Relaxed surfaces of CoPdSn4 (P4/mmm)

Miller indices refer to the conventional cell with roughly a = 4.5 Å, c = 6.5 Å. A slab's termination, or an adsorbate's site, needn't be the most stable one. Unless it was free, the lattice is the bulk crystal's, which may come from another functional.

A (101) slab (6 Co, 6 Pd and 24 Sn atoms), relaxed in r2SCAN:
36
Lattice="7.7762 0 0 0 8.8686 0 0 0 23.4753" pbc="T T F"
Sn 5.188 0 7.187
Sn 1.566 2.217 7.225
Sn 5.188 4.434 7.187
Sn 1.566 6.651 7.225
Pd 6.632 2.217 8.102
Pd 6.632 6.651 8.102
Co 2.745 0 8.201
Co 2.745 4.434 8.201
Sn 0.223 0 8.992
Sn 4.003 2.217 8.959
Sn 0.223 4.434 8.992
Sn 4.003 6.651 8.959
Sn 2.688 0 10.801
Sn 2.688 4.434 10.801
Sn 6.736 2.217 10.855
Sn 6.736 6.651 10.855
Co 0.19 0 11.738
Pd 4.078 2.217 11.738
Co 0.19 4.434 11.738
Pd 4.078 6.651 11.738
Sn 1.421 2.217 12.62
Sn 1.421 6.651 12.62
Sn 5.469 0 12.674
Sn 5.469 4.434 12.674
Sn 0.158 0 14.483
Sn 4.154 2.217 14.517
Sn 0.158 4.434 14.483
Sn 4.154 6.651 14.517
Co 5.412 0 15.274
Co 5.412 4.434 15.274
Pd 1.525 2.217 15.373
Pd 1.525 6.651 15.373
Sn 6.591 2.217 16.25
Sn 6.591 6.651 16.25
Sn 2.969 0 16.288
Sn 2.969 4.434 16.288

A (100) slab (6 Co, 6 Pd and 24 Sn atoms), relaxed in r2SCAN with the first 12 atoms held:
36
Lattice="7.7762 0 0 -2.719 7.2853 0 0 0 25.3657" pbc="T T F"
Co 0 0 11.574
Sn 2.512 0.955 11.574
Sn 0.016 2.688 11.574
Co 2.529 3.643 11.574
Sn 5.041 4.598 11.574
Sn 2.545 6.33 11.574
Pd 3.888 0 13.791
Sn 6.528 0.866 13.791
Sn 3.777 2.776 13.791
Pd -1.359 3.643 13.791
Sn 1.281 4.509 13.791
Sn -1.471 6.419 13.791
Sn 2.529 0.944 7.04
Sn 0 2.699 7.04
Sn 5.057 4.586 7.04
Sn 2.528 6.342 7.04
Co 0 0 7.297
Co 2.529 3.643 7.297
Sn 6.505 0.882 9.349
Sn 3.8 2.76 9.349
Sn 1.257 4.525 9.349
Sn -1.448 6.403 9.349
Pd 3.888 0 9.388
Pd -1.359 3.643 9.388
Co 0 0 15.925
Co 2.529 3.643 15.925
Sn 2.492 0.969 16.046
Sn 0.037 2.673 16.046
Sn 5.02 4.612 16.046
Sn 2.566 6.316 16.046
Pd 3.888 0 18.108
Pd -1.359 3.643 18.108
Sn 6.562 0.843 18.283
Sn 3.743 2.8 18.283
Sn 1.314 4.486 18.283
Sn -1.504 6.442 18.283

A (201) slab (10 Co, 10 Pd and 40 Sn atoms), relaxed in r2SCAN with the first 20 atoms held:
60
Lattice="8.8686 0 0 -4.4343 13.5236 0 0 0 24.7528" pbc="T T F"
Pd -2.217 6.871 10.78
Pd 2.217 6.871 10.78
Sn 2.217 1.692 11.329
Sn 6.651 1.692 11.329
Sn 0 8.453 11.329
Sn 4.434 8.453 11.329
Co 0 3.127 11.827
Co 4.434 3.127 11.827
Sn 2.217 4.562 12.325
Sn 6.651 4.562 12.325
Sn 0 11.324 12.325
Sn 4.434 11.324 12.325
Pd -2.217 12.906 12.875
Pd 2.217 12.906 12.875
Sn 0 0.965 13.424
Sn 4.434 0.965 13.424
Sn -2.217 7.726 13.424
Sn 2.217 7.726 13.424
Co 0 9.162 13.922
Co 4.434 9.162 13.922
Sn 2.217 3.219 7.167
Sn 6.651 3.219 7.167
Co 0 4.583 7.802
Co 4.434 4.583 7.802
Sn 2.217 6.139 8.025
Sn 6.651 6.139 8.025
Sn 0 12.68 8.179
Sn 4.434 12.68 8.179
Pd 2.217 0.815 8.715
Pd 6.651 0.815 8.715
Sn -2.217 9.183 9.116
Sn 2.217 9.183 9.116
Sn 0 2.346 9.229
Sn 4.434 2.346 9.229
Co 0 10.583 9.785
Co 4.434 10.583 9.785
Sn 0 5.323 10.248
Sn 4.434 5.323 10.248
Sn -2.217 12.028 10.216
Sn 2.217 12.028 10.216
Sn 0 3.835 14.46
Sn 4.434 3.835 14.46
Sn -2.217 10.551 14.458
Sn 2.217 10.551 14.458
Pd 2.217 5.443 14.969
Pd 6.651 5.443 14.969
Sn 2.217 0.244 15.531
Sn 6.651 0.244 15.531
Sn 0 7.026 15.577
Sn 4.434 7.026 15.577
Co 0 1.65 15.922
Co 4.434 1.65 15.922
Sn 2.217 3.074 16.564
Sn 6.651 3.074 16.564
Sn 0 9.841 16.578
Sn 4.434 9.841 16.578
Pd -2.217 11.472 16.969
Pd 2.217 11.472 16.969
Sn 0 13.107 17.563
Sn 4.434 13.107 17.563

A (102) slab (8 Co, 8 Pd and 32 Sn atoms), relaxed in r2SCAN:
48
Lattice="8.8686 0 0 4.4343 10.9297 0 0 0 24.6467" pbc="T T F"
Sn 6.652 10.492 7.302
Sn 11.085 10.557 7.291
Pd 6.651 7.828 7.444
Sn 4.439 2.846 8.362
Sn 8.863 2.846 8.362
Sn 4.3 8.465 8.443
Sn 9.001 8.466 8.443
Co 4.456 0.241 8.583
Co 8.846 0.241 8.582
Sn 2.217 1.173 9.746
Pd 2.218 3.903 9.697
Pd 6.651 3.912 9.721
Sn 11.084 6.648 9.668
Sn 6.651 1.189 9.768
Sn 6.65 6.651 9.774
Sn 4.441 10.128 10.961
Sn 8.86 10.128 10.961
Sn 4.423 4.841 11.053
Sn 8.881 4.841 11.053
Co 4.429 7.502 11.117
Co 8.872 7.502 11.116
Pd 2.217 0.213 12.319
Pd 6.651 0.193 12.328
Sn 6.651 8.319 12.27
Sn 11.085 8.303 12.256
Sn 2.217 3.033 12.39
Sn 6.652 3.017 12.377
Co 4.431 3.834 13.53
Co 8.874 3.834 13.53
Sn 4.422 6.495 13.594
Sn 8.88 6.495 13.593
Sn 4.443 1.208 13.685
Sn 8.862 1.208 13.685
Sn 6.653 4.685 14.873
Pd 6.651 7.424 14.926
Pd 11.085 7.433 14.95
Sn 6.652 10.148 14.879
Sn 11.086 10.163 14.901
Sn 2.219 4.688 14.979
Co 4.412 0.166 16.064
Co 8.891 0.166 16.064
Sn 4.302 2.87 16.204
Sn 9.003 2.871 16.204
Sn 4.44 8.49 16.285
Sn 8.864 8.49 16.285
Pd 6.652 3.508 17.203
Sn 6.651 0.844 17.344
Sn 2.218 0.779 17.356
